Relaxed structures: AlN/In0.125Al0.875N on In0.03Ga0.97N(0001)

Each layer is strained to the substrate's lattice, and an alloy is one quasirandom cell.

Bulk AlN, strained in its (0001) plane (AlN), relaxed in r2SCAN+rVV10:
{"group": "P6_3mc", "cell": {"a": 3.193, "c": 4.881}, "sites": [["Al", "2b", "1/3", "2/3", 0.2425], ["N", "2b", "1/3", "2/3", 0.6325]]}

Bulk In0.125Al0.875N, strained in its (0001) plane (In0.125Al0.875N), relaxed in r2SCAN+rVV10:
{"group": "Cm", "cell": {"a": 11.061, "b": 6.386, "c": 10.069, "beta": 90.0}, "sites": [["Al", "2a", 0.164, 0, 0.6276], ["Al", "2a", 0.1656, 0.5, 0.1217], ["Al", "2a", 0.1669, 0.5, 0.6223], ["Al", "2a", 0.3323, 0.5, 0.873], ["Al", "2a", 0.3351, 0.5, 0.3704], ["Al", "2a", 0.3352, 0, 0.8678], ["Al", "4b", 0.082, 0.2509, 0.3774], ["Al", "4b", 0.0827, 0.2542, 0.8691], ["Al", "4b", 0.4164, 0.2536, 0.6285], ["Al", "4b", 0.4185, 0.2511, 0.1171], ["In", "2a", 0.1653, 0, 0.1194], ["In", "2a", 0.3373, 0, 0.3772], ["N", "2a", 0.154, 0, 0.3302], ["N", "2a", 0.1651, 0, 0.8181], ["N", "2a", 0.1664, 0.5, 0.3154], ["N", "2a", 0.1678, 0.5, 0.8106], ["N", "2a", 0.3321, 0.5, 0.0627], ["N", "2a", 0.3331, 0, 0.5888], ["N", "2a", 0.3335, 0.5, 0.5626], ["N", "2a", 0.3468, 0, 0.0575], ["N", "4b", 0.0777, 0.272, 0.0554], ["N", "4b", 0.0816, 0.2516, 0.568], ["N", "4b", 0.4165, 0.254, 0.8157], ["N", "4b", 0.4245, 0.2699, 0.3061]]}

A superlattice of the two layers (44 Al, 4 In and 48 N atoms), relaxed in r2SCAN:
96
Lattice="6.386 0 0 -3.193 5.5304 0 0 0 29.7462" pbc="T T T"
N 1.611 0.9 0.63
N 4.775 0.9 0.63
N 3.193 3.685 0.593
N 0 3.685 0.839
Al 0 1.81 1.198
Al 3.193 1.839 1.18
Al -1.615 4.606 1.232
Al 1.615 4.606 1.232
N 0 1.817 3.098
N 3.193 1.842 3.084
N -1.615 4.608 3.118
N 1.615 4.608 3.118
Al 1.596 0.918 3.645
Al 4.79 0.918 3.645
Al 0 3.676 3.609
Al 3.193 3.678 3.66
N 1.6 0.92 5.537
N 4.786 0.92 5.537
N 0 3.681 5.517
N 3.193 3.678 5.548
Al 0 1.843 6.068
Al 3.193 1.837 6.082
Al -1.591 4.604 6.067
Al 1.591 4.604 6.067
N 0 1.843 7.962
N 3.193 1.839 7.973
N -1.593 4.608 7.963
N 1.593 4.608 7.963
Al 1.593 0.92 8.506
Al 4.793 0.92 8.506
Al 0 3.684 8.505
Al 3.193 3.688 8.495
N 1.592 0.923 10.402
N 4.794 0.923 10.402
N 0 3.685 10.4
N 3.193 3.691 10.384
Al 3.193 1.851 10.921
Al -1.601 4.606 10.932
Al 1.601 4.606 10.932
Al 0 1.847 10.957
N 3.193 1.859 12.805
N -1.603 4.606 12.824
N 1.603 4.606 12.824
N 0 1.851 12.868
Al 1.624 0.917 13.358
Al 4.762 0.917 13.358
Al 0 3.718 13.382
Al 3.193 3.684 13.385
N 1.735 0.861 15.234
N 4.651 0.861 15.234
N 3.193 3.682 15.302
N 0 3.842 15.279
In 0 1.828 15.87
Al 3.193 1.837 15.886
Al -1.608 4.634 15.853
Al 1.608 4.634 15.853
N 3.193 1.846 17.839
N -1.727 4.701 17.753
N 1.727 4.701 17.753
N 0 1.709 17.993
In 0 3.738 18.447
Al 3.193 3.71 18.389
Al 1.603 0.913 18.456
Al 4.783 0.913 18.456
N 3.193 3.691 20.319
N 1.608 0.906 20.372
N 4.778 0.906 20.372
N 0 3.688 20.579
Al 3.193 1.85 20.908
Al 0 1.817 20.957
Al -1.619 4.608 20.968
Al 1.619 4.608 20.968
N 3.193 1.86 22.8
N 0 1.829 22.874
N -1.623 4.609 22.85
N 1.623 4.609 22.85
Al 1.623 0.916 23.376
Al 4.763 0.916 23.376
Al 0 3.71 23.361
Al 3.193 3.678 23.416
N 1.738 0.861 25.25
N 4.648 0.861 25.25
N 3.193 3.675 25.323
N 0 3.838 25.272
In 0 1.829 25.876
Al 3.193 1.834 25.906
Al -1.605 4.63 25.859
Al 1.605 4.63 25.859
N -1.727 4.696 27.761
N 1.727 4.696 27.761
N 3.193 1.843 27.853
N 0 1.705 28.003
Al 3.193 3.705 28.401
Al 1.604 0.908 28.463
Al 4.782 0.908 28.463
In 0 3.735 28.454

A superlattice of the two layers (45 Al, 3 In and 48 N atoms), relaxed in r2SCAN:
96
Lattice="6.386 0 0 -3.193 5.5304 0 0 0 29.7462" pbc="T T T"
N 0 1.818 0.635
N 3.193 1.842 0.62
N -1.615 4.608 0.653
N 1.615 4.608 0.653
Al 1.597 0.918 1.188
Al 4.789 0.918 1.188
Al 0 3.677 1.152
Al 3.193 3.678 1.202
N 1.6 0.919 3.086
N 4.786 0.919 3.086
N 0 3.68 3.066
N 3.193 3.677 3.094
Al 0 1.841 3.624
Al 3.193 1.837 3.637
Al -1.593 4.602 3.623
Al 1.593 4.602 3.623
N 0 1.839 5.525
N 3.193 1.838 5.534
N -1.595 4.603 5.524
N 1.595 4.603 5.524
Al 1.595 0.916 6.07
Al 4.791 0.916 6.07
Al 0 3.682 6.071
Al 3.193 3.684 6.068
N 1.594 0.916 7.97
N 4.792 0.916 7.97
N 0 3.683 7.969
N 3.193 3.686 7.968
Al 0 1.841 8.516
Al 3.193 1.84 8.504
Al -1.595 4.604 8.516
Al 1.595 4.604 8.516
N 0 1.843 10.417
N 3.193 1.841 10.398
N -1.594 4.604 10.417
N 1.594 4.604 10.417
Al 1.602 0.923 10.951
Al 4.784 0.923 10.951
Al 0 3.684 10.974
Al 3.193 3.678 10.953
N 1.606 0.926 12.845
N 4.78 0.926 12.845
N 3.193 3.675 12.846
N 0 3.685 12.889
Al 0 1.817 13.394
Al 3.193 1.842 13.425
Al -1.618 4.621 13.394
Al 1.618 4.621 13.394
N 0 1.694 15.28
N -1.724 4.685 15.28
N 1.724 4.685 15.28
N 3.193 1.843 15.355
Al 1.583 0.916 15.91
Al 4.803 0.916 15.91
In 0 3.686 15.913
Al 3.193 3.702 15.903
N 1.59 0.924 17.838
N 4.797 0.924 17.838
N 3.193 3.696 17.822
N 0 3.689 18.052
Al 3.193 1.853 18.383
Al -1.618 4.619 18.444
Al 1.618 4.619 18.444
Al 0 1.829 18.466
N 3.193 1.86 20.284
N -1.619 4.619 20.335
N 1.619 4.619 20.335
N 0 1.837 20.377
Al 1.625 0.922 20.875
Al 4.761 0.922 20.875
Al 0 3.72 20.859
Al 3.193 3.685 20.9
N 1.737 0.866 22.752
N 4.649 0.866 22.752
N 3.193 3.68 22.816
N 0 3.845 22.773
In 0 1.836 23.385
Al 3.193 1.84 23.411
Al -1.605 4.634 23.364
Al 1.605 4.634 23.364
N -1.727 4.698 25.272
N 1.727 4.698 25.272
N 3.193 1.847 25.365
N 0 1.707 25.515
Al 3.193 3.708 25.919
Al 1.604 0.91 25.98
Al 4.782 0.91 25.98
In 0 3.737 25.975
N 1.611 0.901 27.9
N 4.775 0.901 27.9
N 3.193 3.687 27.863
N 0 3.686 28.109
Al 0 1.811 28.476
Al 3.193 1.84 28.455
Al -1.614 4.608 28.508
Al 1.614 4.608 28.508
